Relaxed structures from a DFT study of Ga on Si's site next to interstitial C in Si (Fd-3m)

They can include metastable forms and reference structures, such as a clean host or a free molecule. Learned potentials proposed many of the starting structures, and made any amorphous part.

A periodic cell (CGaSi215, charge +1), relaxed in HSE06:
217
Lattice="16.3327 0 0 0 0 16.3327 0 -16.3327 0" pbc="T T T"
Si 0.674 -15.659 0.689
Si 6.135 -15.655 0.685
Si 11.538 -15.66 0.69
Si 3.409 -12.924 0.689
Si 8.878 -12.923 0.69
Si 14.281 -12.928 0.685
Si 0.679 -10.198 0.685
Si 6.142 -10.191 0.692
Si 11.572 -10.207 0.677
Si 3.41 -7.455 0.69
Si 8.85 -7.483 0.682
Si 14.29 -7.489 0.677
Si 0.673 -4.795 0.69
Si 6.126 -4.761 0.677
Si 11.566 -4.767 0.682
Si 3.405 -2.052 0.685
Si 14.274 -2.059 0.692
Si 8.844 -2.043 0.677
Si 4.773 -14.29 2.037
Si 15.643 -14.292 2.037
Si 2.043 -11.56 2.037
Si 7.511 -11.559 2.035
Si 12.926 -11.566 2.044
Si 4.774 -8.822 2.035
Si 10.212 -8.846 2.041
Si 15.649 -8.843 2.044
Si 7.487 -6.121 2.041
Si 12.929 -6.129 2.041
Si 4.767 -3.407 2.044
Si 10.204 -3.404 2.041
Si 15.642 -3.428 2.036
Si 2.041 -0.69 2.037
Si 7.49 -0.684 2.044
Si 12.905 -0.691 2.035
Si 10.208 -14.291 2.058
Si 2.042 -6.125 2.058
Si 3.408 -15.657 3.386
Si 8.849 -15.656 3.405
Si 14.269 -15.658 3.379
Si 0.676 -12.925 3.386
Si 6.147 -12.925 3.379
Si 11.567 -12.927 3.405
Si 3.408 -10.186 3.379
Si 8.859 -10.203 3.411
Si 14.286 -10.203 3.4
Si 0.678 -7.484 3.405
Si 6.131 -7.475 3.411
Si 11.57 -7.487 3.404
Si 3.406 -4.766 3.405
Si 8.846 -4.763 3.404
Si 14.286 -4.776 3.411
Si 0.676 -2.064 3.379
Si 6.13 -2.047 3.4
Si 11.558 -2.047 3.411
Si 2.042 -14.291 4.728
Si 7.5 -14.28 4.75
Si 15.65 -11.567 4.749
Si 4.794 -11.539 4.708
Si 2.053 -8.833 4.75
Si 4.767 -0.683 4.749
Si 15.622 -0.711 4.708
Si 12.917 -14.303 4.75
Si 10.217 -11.566 4.774
Si 7.495 -8.838 4.766
Si 12.93 -8.847 4.767
Si 4.767 -6.117 4.774
Si 10.208 -6.125 4.762
Si 15.649 -6.133 4.774
Si 2.03 -3.416 4.75
Si 7.486 -3.403 4.767
Si 12.921 -3.412 4.766
Si 10.2 -0.684 4.774
Si 0.653 -15.68 6.036
Si 3.43 -12.903 6.036
Si 6.15 -15.66 6.092
Si 11.565 -15.655 6.128
Si 8.851 -12.928 6.128
Si 14.266 -12.922 6.092
Si 0.673 -10.183 6.092
Si 6.13 -10.203 6.118
Si 11.579 -10.207 6.136
Si 3.405 -7.482 6.128
Si 8.853 -7.48 6.131
Si 14.29 -7.496 6.136
Si 0.678 -4.768 6.128
Si 6.126 -4.754 6.136
Si 11.563 -4.77 6.131
Si 3.411 -2.067 6.092
Si 8.837 -2.043 6.136
Si 14.286 -2.047 6.118
Si 15.608 -14.349 7.383
Si 4.809 -14.234 7.382
Si 2.099 -11.524 7.382
Si 1.984 -0.725 7.382
Si 10.208 -14.291 7.489
Si 7.488 -11.563 7.482
Si 12.942 -11.576 7.494
Si 15.659 -8.859 7.494
Si 4.771 -8.845 7.482
Si 10.214 -8.846 7.489
Si 2.042 -6.125 7.489
Si 7.487 -6.119 7.489
Si 12.929 -6.131 7.489
Si 4.758 -3.391 7.494
Si 10.202 -3.404 7.489
Si 15.646 -3.405 7.482
Si 7.474 -0.674 7.494
Si 12.928 -0.687 7.482
Si 3.289 -15.538 8.614
Si 0.795 -13.044 8.614
Si 8.844 -15.651 8.848
Si 14.287 -15.651 8.841
Si 6.129 -12.932 8.841
Si 11.572 -12.932 8.848
Si 3.401 -10.204 8.841
Si 8.851 -10.205 8.848
Si 0.682 -7.489 8.848
Si 6.128 -7.482 8.848
Si 3.401 -4.761 8.848
Si 14.288 -4.768 8.848
Si 0.683 -2.046 8.841
Si 11.566 -2.045 8.848
Si 14.366 -10.283 8.861
Si 11.587 -7.504 8.854
Si 8.829 -4.746 8.854
Si 6.051 -1.968 8.861
C 2.042 -14.292 9.136
Si 7.485 -14.287 10.207
Si 12.931 -14.296 10.207
Si 15.789 -11.706 10.182
Si 10.212 -11.568 10.207
Si 4.794 -11.539 10.197
Si 12.971 -8.888 10.201
Si 2.046 -8.848 10.207
Si 7.5 -8.833 10.209
Si 4.765 -6.121 10.207
Si 10.208 -6.125 10.204
Si 15.651 -6.129 10.207
Si 2.037 -3.402 10.207
Si 7.445 -3.362 10.201
Si 12.916 -3.417 10.209
Si 10.204 -0.682 10.207
Si 15.622 -0.711 10.197
Si 4.628 -0.545 10.182
Ga 2.04 -14.292 11.022
Si 11.567 -15.656 11.568
Si 6.098 -15.628 11.56
Si 14.318 -12.955 11.56
Si 8.849 -12.926 11.567
Si 0.705 -10.235 11.56
Si 6.145 -10.188 11.572
Si 11.581 -10.214 11.566
Si 3.407 -7.484 11.568
Si 8.855 -7.478 11.571
Si 14.297 -7.498 11.566
Si 0.677 -4.766 11.567
Si 6.119 -4.752 11.566
Si 11.56 -4.773 11.571
Si 14.271 -2.062 11.572
Si 3.378 -2.015 11.56
Si 8.835 -2.036 11.566
Si 0.485 -15.848 11.818
Si 3.597 -12.736 11.816
Si 10.208 -14.291 12.925
Si 7.496 -11.564 12.933
Si 12.951 -11.578 12.915
Si 15.661 -8.868 12.915
Si 4.769 -8.837 12.934
Si 10.219 -8.845 12.925
Si 2.042 -6.125 12.925
Si 7.488 -6.114 12.925
Si 12.928 -6.136 12.925
Si 4.755 -3.382 12.915
Si 10.197 -3.405 12.925
Si 15.647 -3.413 12.934
Si 7.465 -0.672 12.915
Si 12.92 -0.686 12.934
Si 4.84 -14.291 13.032
Si 15.576 -14.292 13.033
Si 2.043 -11.493 13.033
Si 2.041 -0.757 13.033
Si 3.403 -15.653 14.323
Si 8.839 -15.65 14.279
Si 0.68 -12.93 14.323
Si 11.578 -12.933 14.279
Si 8.858 -10.201 14.288
Si 14.295 -10.212 14.286
Si 0.683 -7.495 14.279
Si 6.132 -7.476 14.288
Si 11.571 -7.488 14.292
Si 3.4 -4.756 14.279
Si 8.846 -4.762 14.293
Si 14.284 -4.775 14.288
Si 6.121 -2.038 14.286
Si 11.559 -2.049 14.288
Si 14.233 -15.673 14.358
Si 6.182 -12.909 14.357
Si 3.424 -10.151 14.357
Si 0.66 -2.1 14.357
Si 10.222 -11.566 15.641
Si 7.494 -8.839 15.647
Si 12.933 -8.85 15.648
Si 4.767 -6.111 15.641
Si 15.649 -6.139 15.641
Si 7.483 -3.4 15.648
Si 12.922 -3.411 15.647
Si 10.194 -0.684 15.641
Si 2.042 -14.291 15.675
Si 7.523 -14.294 15.685
Si 12.893 -14.289 15.686
Si 4.778 -11.555 15.679
Si 15.645 -11.562 15.665
Si 2.039 -8.81 15.686
Si 10.208 -6.125 15.651
Si 2.044 -3.44 15.686
Si 4.771 -0.688 15.665
Si 15.638 -0.695 15.679

A periodic cell (CGaSi215, charge -1), relaxed in HSE06:
217
Lattice="16.3327 0 0 0 0 16.3327 0 -16.3327 0" pbc="T T T"
Si 0.674 -15.659 0.692
Si 6.135 -15.653 0.69
Si 11.541 -15.66 0.692
Si 3.409 -12.924 0.692
Si 8.875 -12.923 0.691
Si 14.281 -12.929 0.69
Si 0.68 -10.198 0.69
Si 6.14 -10.193 0.689
Si 11.57 -10.207 0.675
Si 3.41 -7.458 0.691
Si 8.849 -7.484 0.681
Si 14.29 -7.487 0.675
Si 0.673 -4.792 0.691
Si 6.126 -4.763 0.675
Si 11.567 -4.766 0.681
Si 3.404 -2.052 0.69
Si 14.276 -2.057 0.689
Si 8.846 -2.043 0.675
Si 4.771 -14.291 2.045
Si 10.208 -14.291 2.048
Si 15.645 -14.292 2.045
Si 2.042 -11.562 2.045
Si 7.505 -11.56 2.038
Si 12.922 -11.565 2.045
Si 4.774 -8.828 2.038
Si 10.211 -8.847 2.041
Si 15.648 -8.839 2.045
Si 2.042 -6.126 2.048
Si 7.486 -6.122 2.041
Si 12.93 -6.128 2.041
Si 4.768 -3.411 2.045
Si 10.205 -3.403 2.041
Si 15.642 -3.422 2.038
Si 2.041 -0.688 2.045
Si 7.494 -0.685 2.045
Si 12.911 -0.691 2.038
Si 3.403 -15.652 3.399
Si 8.86 -15.654 3.397
Si 14.274 -15.661 3.387
Si 0.681 -12.93 3.399
Si 6.142 -12.922 3.387
Si 11.555 -12.929 3.397
Si 3.411 -10.191 3.387
Si 8.856 -10.204 3.413
Si 14.286 -10.203 3.399
Si 0.679 -7.473 3.397
Si 6.13 -7.477 3.413
Si 11.571 -7.488 3.405
Si 3.404 -4.778 3.397
Si 8.846 -4.762 3.405
Si 14.287 -4.773 3.413
Si 0.673 -2.059 3.387
Si 6.13 -2.047 3.399
Si 11.56 -2.047 3.413
Si 7.512 -14.285 4.736
Si 12.903 -14.298 4.735
Si 4.776 -11.557 4.731
Si 15.647 -11.564 4.748
Si 2.048 -8.821 4.736
Si 2.035 -3.43 4.735
Si 4.769 -0.686 4.748
Si 15.64 -0.693 4.731
Si 2.042 -14.291 4.757
Si 10.213 -11.568 4.776
Si 7.49 -8.843 4.771
Si 12.931 -8.848 4.769
Si 4.766 -6.12 4.776
Si 10.208 -6.125 4.764
Si 15.651 -6.13 4.776
Si 7.485 -3.402 4.769
Si 12.926 -3.407 4.772
Si 10.203 -0.683 4.776
Si 0.659 -15.674 6.084
Si 6.163 -15.651 6.071
Si 11.57 -15.654 6.131
Si 3.424 -12.909 6.084
Si 8.846 -12.929 6.131
Si 14.252 -12.933 6.07
Si 0.682 -10.17 6.071
Si 6.124 -10.209 6.122
Si 11.579 -10.209 6.138
Si 3.404 -7.487 6.131
Si 8.851 -7.482 6.132
Si 14.292 -7.496 6.138
Si 0.679 -4.763 6.131
Si 6.125 -4.754 6.138
Si 11.565 -4.768 6.133
Si 3.401 -2.081 6.07
Si 8.837 -2.041 6.138
Si 14.292 -2.041 6.122
Si 4.819 -14.281 7.398
Si 15.597 -14.301 7.397
Si 2.053 -11.514 7.398
Si 2.032 -0.736 7.398
Si 10.208 -14.291 7.492
Si 7.478 -11.57 7.494
Si 12.947 -11.58 7.486
Si 4.764 -8.855 7.494
Si 15.663 -8.864 7.486
Si 10.213 -8.847 7.49
Si 2.042 -6.125 7.492
Si 7.486 -6.12 7.49
Si 12.931 -6.129 7.491
Si 4.753 -3.386 7.486
Si 10.204 -3.402 7.491
Si 15.654 -3.394 7.494
Si 7.469 -0.67 7.486
Si 12.939 -0.68 7.494
Si 3.258 -15.507 8.599
Si 0.826 -13.076 8.599
Si 8.837 -15.649 8.849
Si 14.306 -15.641 8.841
Si 6.111 -12.941 8.841
Si 11.579 -12.934 8.849
Si 3.392 -10.222 8.841
Si 8.848 -10.208 8.848
Si 0.684 -7.496 8.849
Si 6.125 -7.485 8.848
Si 3.399 -4.754 8.849
Si 14.292 -4.764 8.848
Si 0.692 -2.027 8.841
Si 11.569 -2.042 8.848
Si 14.381 -10.298 8.859
Si 11.59 -7.507 8.854
Si 8.826 -4.743 8.854
Si 6.035 -1.952 8.859
C 2.04 -14.294 9.039
Si 7.474 -14.287 10.211
Si 12.942 -14.296 10.211
Si 15.813 -11.729 10.161
Si 4.762 -11.571 10.209
Si 10.213 -11.571 10.206
Si 2.046 -8.859 10.211
Si 12.98 -8.897 10.193
Si 7.492 -8.841 10.212
Si 4.762 -6.12 10.206
Si 10.208 -6.125 10.202
Si 15.655 -6.13 10.206
Si 2.038 -3.391 10.211
Si 7.436 -3.353 10.193
Si 12.925 -3.408 10.213
Si 10.203 -0.678 10.206
Si 15.656 -0.677 10.209
Si 4.604 -0.521 10.161
Ga 2.042 -14.291 10.924
Si 11.57 -15.653 11.567
Si 6.081 -15.629 11.562
Si 14.336 -12.954 11.562
Si 8.846 -12.93 11.567
Si 0.705 -10.252 11.562
Si 6.127 -10.206 11.56
Si 11.587 -10.218 11.565
Si 3.403 -7.487 11.567
Si 8.853 -7.48 11.567
Si 14.301 -7.504 11.564
Si 0.68 -4.763 11.567
Si 11.564 -4.769 11.567
Si 6.115 -4.746 11.565
Si 3.379 -1.998 11.562
Si 8.83 -2.032 11.564
Si 14.291 -2.043 11.56
Si 0.528 -15.805 11.824
Si 3.557 -12.776 11.822
Si 10.208 -14.291 12.927
Si 7.489 -11.566 12.931
Si 12.957 -11.585 12.914
Si 15.668 -8.874 12.914
Si 4.767 -8.844 12.931
Si 10.22 -8.848 12.92
Si 2.042 -6.125 12.927
Si 7.486 -6.113 12.92
Si 12.931 -6.137 12.92
Si 4.748 -3.376 12.914
Si 10.196 -3.402 12.92
Si 15.649 -3.406 12.931
Si 7.459 -0.665 12.914
Si 12.927 -0.684 12.931
Si 4.835 -14.28 13.042
Si 15.581 -14.303 13.042
Si 2.053 -11.498 13.042
Si 2.03 -0.753 13.042
Si 3.403 -15.653 14.325
Si 8.838 -15.65 14.282
Si 0.68 -12.93 14.325
Si 11.579 -12.933 14.282
Si 8.855 -10.203 14.283
Si 14.298 -10.215 14.287
Si 0.683 -7.495 14.282
Si 6.13 -7.479 14.283
Si 11.571 -7.488 14.289
Si 3.4 -4.754 14.282
Si 8.845 -4.762 14.289
Si 14.287 -4.772 14.282
Si 6.118 -2.035 14.287
Si 11.562 -2.047 14.282
Si 14.232 -15.664 14.359
Si 6.184 -12.919 14.359
Si 3.415 -10.149 14.359
Si 0.669 -2.101 14.359
Si 10.218 -11.567 15.64
Si 12.934 -8.851 15.646
Si 7.493 -8.84 15.644
Si 4.766 -6.115 15.64
Si 10.208 -6.125 15.65
Si 15.65 -6.135 15.64
Si 7.482 -3.399 15.646
Si 12.923 -3.41 15.644
Si 10.198 -0.683 15.64
Si 2.042 -14.291 15.677
Si 7.524 -14.292 15.69
Si 12.892 -14.291 15.691
Si 4.777 -11.556 15.675
Si 15.648 -11.565 15.67
Si 2.041 -8.809 15.69
Si 2.042 -3.441 15.691
Si 4.768 -0.685 15.67
Si 15.639 -0.694 15.675

A periodic cell (CGaSi215, net moment 1 μB), relaxed in HSE06:
217
Lattice="16.3327 0 0 0 0 16.3327 0 -16.3327 0" pbc="T T T"
Si 6.127 -15.653 0.68
Si 0.673 -15.648 0.668
Si 11.534 -15.643 0.666
Si 3.402 -12.928 0.68
Si 8.845 -12.927 0.687
Si 14.277 -12.902 0.664
Si 0.677 -10.204 0.684
Si 6.128 -10.21 0.687
Si 11.568 -10.203 0.678
Si 3.412 -7.521 0.666
Si 8.852 -7.487 0.678
Si 14.29 -7.487 0.683
Si 0.677 -4.78 0.666
Si 6.153 -4.778 0.664
Si 11.568 -4.765 0.683
Si 3.407 -2.049 0.668
Si 8.851 -2.045 0.684
Si 14.275 -2.045 0.666
Si 4.764 -14.291 2.035
Si 15.639 -14.266 2.003
Si 2.039 -11.568 2.038
Si 7.482 -11.573 2.049
Si 12.922 -11.559 2.048
Si 10.209 -8.846 2.043
Si 15.65 -8.85 2.044
Si 2.038 -6.173 1.995
Si 7.496 -6.133 2.048
Si 12.932 -6.123 2.045
Si 4.789 -3.416 2.003
Si 10.205 -3.405 2.044
Si 15.637 -3.418 2.014
Si 2.031 -0.691 2.017
Si 7.487 -0.683 2.038
Si 12.882 -0.684 1.995
Si 10.193 -14.289 2.054
Si 4.766 -8.862 2.054
Si 14.218 -15.611 3.295
Si 3.444 -4.837 3.295
Si 3.392 -15.663 3.372
Si 8.83 -15.654 3.414
Si 0.666 -12.925 3.387
Si 6.117 -12.938 3.408
Si 11.557 -12.921 3.406
Si 3.401 -10.225 3.414
Si 8.847 -10.208 3.403
Si 14.287 -10.203 3.41
Si 0.681 -7.495 3.397
Si 6.134 -7.498 3.406
Si 11.571 -7.484 3.405
Si 8.852 -4.768 3.41
Si 14.293 -4.762 3.407
Si 0.665 -2.057 3.361
Si 6.13 -2.057 3.387
Si 11.56 -2.041 3.397
Si 2.053 -3.529 4.6
Si 15.526 -0.67 4.6
Si 2.035 -14.299 4.727
Si 4.756 -0.687 4.727
Si 7.457 -14.305 4.781
Si 12.919 -14.288 4.753
Si 4.75 -11.598 4.781
Si 10.196 -11.567 4.771
Si 15.649 -11.57 4.766
Si 2.042 -8.854 4.764
Si 7.488 -8.859 4.771
Si 12.932 -8.835 4.775
Si 4.767 -6.136 4.753
Si 10.22 -6.123 4.775
Si 15.67 -6.123 4.758
Si 7.485 -3.406 4.766
Si 12.932 -3.385 4.758
Si 10.201 -0.68 4.764
Si 0.51 -15.63 5.934
Si 3.425 -2.212 5.934
Si 6.086 -15.676 6.142
Si 11.55 -15.636 6.122
Si 3.379 -12.969 6.142
Si 8.827 -12.932 6.128
Si 14.29 -12.937 6.124
Si 0.679 -10.21 6.127
Si 6.123 -10.228 6.128
Si 11.567 -10.204 6.125
Si 3.419 -7.505 6.122
Si 8.851 -7.488 6.125
Si 14.301 -7.465 6.128
Si 0.744 -4.778 6.074
Si 6.118 -4.765 6.124
Si 11.59 -4.754 6.128
Si 8.845 -2.043 6.127
Si 14.277 -1.979 6.074
Si 1.682 -1.04 6.924
Ga 15.864 -3.191 7.399
Si 4.68 -14.375 7.529
Si 10.195 -14.281 7.484
Si 15.65 -14.308 7.488
Si 2.038 -11.576 7.487
Si 7.466 -11.589 7.498
Si 12.929 -11.568 7.483
Si 4.774 -8.86 7.484
Si 10.226 -8.829 7.491
Si 15.654 -8.84 7.484
Si 2.057 -6.139 7.459
Si 7.487 -6.126 7.483
Si 13.011 -6.044 7.504
Si 4.747 -3.405 7.488
Si 10.215 -3.401 7.484
Si 7.479 -0.685 7.487
Si 12.916 -0.665 7.459
C 2.156 -0.566 8.579
Si 8.843 -15.651 8.845
Si 14.274 -15.655 8.84
Si 6.085 -12.97 8.848
Si 11.565 -12.925 8.845
Si 3.404 -10.212 8.845
Si 8.848 -10.207 8.842
Si 14.293 -10.205 8.842
Si 0.686 -7.474 8.839
Si 6.13 -7.49 8.845
Si 11.611 -7.444 8.832
Si 3.4 -4.781 8.84
Si 8.85 -4.762 8.842
Si 14.419 -4.636 8.84
Si 11.581 -2.037 8.839
Si 0.691 -12.944 8.85
Si 6.111 -2.031 8.85
Si 3.387 -15.668 9.089
Si 0.918 -1.804 9.162
Si 7.487 -14.29 10.211
Si 12.927 -14.286 10.208
Si 4.765 -11.568 10.211
Si 10.21 -11.56 10.206
Si 15.651 -11.575 10.2
Si 2.041 -8.844 10.199
Si 7.495 -8.845 10.206
Si 12.936 -8.834 10.199
Si 4.769 -6.128 10.208
Si 10.221 -6.119 10.199
Si 15.659 -6.103 10.198
Si 7.48 -3.404 10.2
Si 12.952 -3.396 10.198
Si 10.211 -0.681 10.199
Si 2.027 -14.222 10.316
Si 2.11 -3.458 10.301
Si 4.833 -0.696 10.316
Si 15.597 -0.613 10.301
Si 0.663 -15.611 11.641
Si 6.174 -15.638 11.623
Si 11.565 -15.65 11.566
Si 3.417 -12.881 11.623
Si 8.848 -12.922 11.564
Si 14.288 -12.925 11.571
Si 0.681 -10.207 11.559
Si 6.133 -10.207 11.564
Si 11.572 -10.195 11.561
Si 3.405 -7.49 11.566
Si 8.86 -7.483 11.561
Si 14.3 -7.473 11.554
Si 0.68 -4.787 11.603
Si 6.13 -4.767 11.571
Si 11.582 -4.755 11.554
Si 3.444 -2.06 11.641
Si 8.848 -2.041 11.559
Si 14.268 -2.042 11.603
Si 4.773 -14.282 12.949
Si 10.206 -14.285 12.925
Si 7.488 -11.567 12.931
Si 12.927 -11.557 12.924
Si 4.77 -8.849 12.925
Si 10.212 -8.843 12.929
Si 15.653 -8.841 12.914
Si 2.054 -6.14 12.947
Si 7.498 -6.128 12.924
Si 12.932 -6.123 12.918
Si 10.214 -3.402 12.914
Si 15.653 -3.402 12.942
Si 2.041 -0.681 12.949
Si 12.915 -0.668 12.947
Si 15.631 -14.26 12.977
Si 2.036 -11.541 12.955
Si 4.795 -3.424 12.977
Si 7.514 -0.686 12.955
Si 3.407 -15.648 14.298
Si 8.856 -15.646 14.298
Si 14.273 -15.642 14.31
Si 0.678 -12.906 14.312
Si 6.132 -12.923 14.303
Si 11.564 -12.92 14.283
Si 3.409 -10.199 14.298
Si 8.85 -10.205 14.291
Si 14.29 -10.193 14.279
Si 0.682 -7.498 14.291
Si 6.135 -7.491 14.283
Si 11.574 -7.481 14.286
Si 3.414 -4.782 14.31
Si 8.862 -4.764 14.279
Si 14.286 -4.769 14.288
Si 0.679 -2.043 14.302
Si 6.149 -2.044 14.312
Si 11.557 -2.041 14.291
Si 2.042 -8.858 15.649
Si 12.93 -8.842 15.649
Si 10.213 -6.125 15.649
Si 15.647 -6.135 15.642
Si 12.92 -3.408 15.642
Si 10.197 -0.681 15.649
Si 2.041 -14.286 15.652
Si 7.49 -14.289 15.657
Si 12.91 -14.278 15.658
Si 4.766 -11.565 15.657
Si 10.206 -11.567 15.654
Si 15.644 -11.544 15.651
Si 7.488 -8.849 15.654
Si 4.777 -6.145 15.658
Si 2.043 -3.413 15.651
Si 7.511 -3.411 15.651
Si 4.769 -0.681 15.652
Si 15.642 -0.679 15.651
